Relaxed structures: Cmme Pb2OClF(001) on P42/mnm GeO2(110)

1 cell of Pb2OClF(001) on 2 of GeO2(110), with [100] along [001]; the film is strained by +0.4% and −0.2% in the plane and +0.2% along its normal. The learned potential PET-MAD placed the film on the substrate, for up to three pairs of terminations. DFT then relaxed up to 6 Å on each side of the interface, with the rest of the substrate held and the rest of the film rigid, and the same atoms of each slab alone.

The interface (8 Cl, 8 F, 24 Ge, 56 O and 16 Pb atoms), relaxed in r2SCAN+rVV10:
112
Lattice="-5.7505 0 0 -2.8753 -6.2219 0 0 0 56" pbc="T T F"
O -5.753 -6.219 7.167
O -2.878 -6.219 7.167
Ge -4.315 -0.002 8.241
Ge -1.44 -0.002 8.241
O -7.189 -4.265 8.265
O -4.313 -4.265 8.265
O -4.315 -1.963 8.256
O -1.44 -1.963 8.256
Ge -5.752 -3.113 8.552
Ge -2.877 -3.113 8.552
O -5.75 -0.005 9.607
O -2.875 -0.005 9.607
O -5.751 -3.111 10.349
O -2.876 -3.111 10.349
O -7.189 -4.999 11.533
O -4.313 -4.999 11.533
O -4.313 -1.225 11.537
O -1.438 -1.225 11.537
Ge -2.876 -0.001 11.479
Ge 0 -0.001 11.479
Ge -4.313 -3.112 11.588
Ge -1.438 -3.112 11.588
O -5.75 -3.111 12.745
O -2.875 -3.111 12.745
O -2.875 0 13.435
O 0 0 13.435
O -7.188 -4.321 14.646
O -4.313 -4.321 14.646
Ge -5.75 -3.111 14.646
Ge -2.875 -3.111 14.646
O -4.313 -1.901 14.646
O -1.438 -1.901 14.646
Ge -4.313 0 14.646
Ge -1.438 0 14.646
O -2.875 0 15.856
O 0 0 15.856
O -5.75 -3.111 16.546
O -2.875 -3.111 16.546
O -7.188 -5.012 17.756
O -4.313 -5.012 17.756
Ge -4.313 -3.111 17.756
Ge -1.438 -3.111 17.756
O -4.313 -1.21 17.756
O -1.438 -1.21 17.756
Ge -2.875 0 17.756
Ge 0 0 17.756
O -5.75 -3.111 18.967
O -2.875 -3.111 18.967
O -2.875 0 19.657
O 0 0 19.657
Ge -7.205 -6.22 20.831
Ge -4.298 -6.22 20.833
O -7.19 -4.329 20.86
O -4.312 -4.331 20.852
Ge -5.749 -3.111 20.9
Ge -2.878 -3.112 20.898
O -4.315 -1.888 20.862
O -1.437 -1.89 20.872
O -5.754 -6.205 22.015
O -2.875 -6.213 22.103
O -5.753 -3.113 22.78
O -2.88 -3.133 22.774
Ge -5.752 -6.214 23.779
O -1.477 -1.161 24.045
Ge -0.002 -0.003 24.015
O -7.154 -5.05 24.107
O -4.348 -5.046 24.098
Ge -4.309 -3.109 24.134
Ge -1.441 -3.108 24.056
O -4.273 -1.176 24.065
O -5.778 -3.062 25.22
O -2.843 -3.112 25.213
F -0.057 -0.083 25.898
Pb -1.151 -1.797 27.441
Pb -7.026 -5.309 27.626
Cl -4.175 -3.632 27.834
O -2.68 -0.48 28.721
O -5.545 -0.469 28.774
Cl -7.022 -3.615 30.024
Pb -4.145 -5.442 30.096
Pb -4.092 -1.762 30.067
F -5.571 -0.494 31.706
F -2.697 -0.494 31.705
Pb -7.011 -5.424 33.302
Cl -4.134 -3.604 33.3
Pb -1.258 -1.785 33.304
O -5.572 -0.493 34.578
O -2.697 -0.493 34.578
Pb -4.135 -5.422 35.854
Cl -7.01 -3.604 35.856
Pb -4.133 -1.786 35.853
F -5.571 -0.494 37.453
F -2.697 -0.494 37.452
Pb -7.011 -5.424 39.049
Cl -4.134 -3.604 39.047
Pb -1.258 -1.785 39.051
O -5.572 -0.493 40.325
O -2.697 -0.493 40.325
Pb -4.135 -5.422 41.601
Cl -7.01 -3.604 41.603
Pb -4.133 -1.786 41.599
F -5.571 -0.494 43.199
F -2.697 -0.494 43.199
Pb -7.061 -5.417 44.818
Cl -4.128 -3.589 44.839
Pb -1.207 -1.792 44.819
O -2.696 -0.491 46.029
O -5.572 -0.494 46.194
Cl -7.008 -3.604 47.257
Pb -4.257 -5.435 47.381
Pb -4.003 -1.774 47.381
F -2.67 -0.509 48.776

The strained slab of Cmme Pb2OClF(001) alone (8 Cl, 8 F, 8 O and 16 Pb atoms), relaxed in r2SCAN+rVV10:
40
Lattice="-5.7505 0 0 -2.8753 -6.2219 0 0 0 35.84" pbc="T T F"
F -5.611 -0.452 6.631
Pb -7.196 -5.381 8.011
Pb -1.189 -1.715 8.012
Cl -4.194 -3.548 8.129
O -2.757 -0.435 9.201
O -5.633 -0.434 9.359
Cl -7.068 -3.54 10.533
Pb -4.246 -5.357 10.565
Pb -4.144 -1.735 10.565
F -5.633 -0.436 12.173
F -2.759 -0.436 12.172
Pb -7.073 -5.366 13.77
Cl -4.196 -3.546 13.768
Pb -1.319 -1.727 13.772
O -5.634 -0.435 15.046
O -2.758 -0.435 15.046
Pb -4.197 -5.364 16.321
Cl -7.071 -3.546 16.324
Pb -4.195 -1.729 16.32
F -5.633 -0.436 17.92
F -2.759 -0.436 17.919
Pb -7.073 -5.366 19.516
Cl -4.196 -3.546 19.514
Pb -1.319 -1.727 19.518
O -5.634 -0.435 20.793
O -2.758 -0.435 20.792
Pb -4.197 -5.364 22.068
Cl -7.071 -3.546 22.07
Pb -4.195 -1.729 22.067
F -5.633 -0.436 23.667
F -2.759 -0.436 23.666
Pb -7.123 -5.359 25.285
Cl -4.189 -3.531 25.307
Pb -1.269 -1.734 25.286
O -2.757 -0.433 26.496
O -5.633 -0.436 26.662
Cl -7.07 -3.546 27.724
Pb -4.319 -5.377 27.849
Pb -4.065 -1.717 27.848
F -2.732 -0.451 29.244
